Relaxed structures from a DFT study of gaseous Ga(CF3)3; name: tris(trifluoromethyl)gallium

They can include metastable forms and fragments. An ion may have rearranged or come apart. Learned potentials proposed many of the starting structures.

The neutral form of Ga(CF3)3 (3 C, 9 F and 1 Ga atoms, singlet), relaxed in ωB97X-D3(BJ):
13
pbc="F F F"
Ga 0.008 -0.003 0.001
F -1.51 -0.363 -2.369
C -1.656 -0.488 -1.032
F -2.023 -1.77 -0.789
F -2.698 0.301 -0.671
F 0.971 -0.939 2.468
C -0.002 -0.112 2.015
F -1.172 -0.567 2.513
F 0.218 1.106 2.568
F 2.114 -0.371 -1.818
C 1.664 0.597 -0.983
F 1.401 1.689 -1.742
F 2.687 0.921 -0.163

The cation of Ga(CF3)3 (3 C, 9 F and 1 Ga atoms, charge +1, doublet), relaxed in ωB97X-D3(BJ):
13
pbc="F F F"
Ga -0.048 0.526 -0.306
F -0.223 -1.306 2.187
C 0.198 -1.566 0.985
F -0.59 -2.351 0.3
F 1.457 -1.883 0.917
F -2.513 0.448 0.942
C -1.571 1.372 0.731
F -1.111 1.812 1.904
F -2.086 2.386 0.041
F 2.588 0.335 -1.134
C 1.387 0.198 -1.7
F 1.257 1.072 -2.695
F 1.257 -1.045 -2.172

The anion of Ga(CF3)3 (3 C, 9 F and 1 Ga atoms, charge -1, doublet), relaxed in ωB97X-D3(BJ):
13
pbc="F F F"
Ga -0.547 -0.328 -0.59
F 0.625 -1.201 1.942
C 0.025 -1.725 0.826
F -1.013 -2.481 1.312
F 0.926 -2.641 0.342
F -2.344 0.861 1.345
C -1.38 1.255 0.449
F -0.493 1.991 1.191
F -2.006 2.175 -0.355
F 2.216 0.623 -0.548
C 1.202 0.38 -1.439
F 1.038 1.564 -2.114
F 1.751 -0.475 -2.363
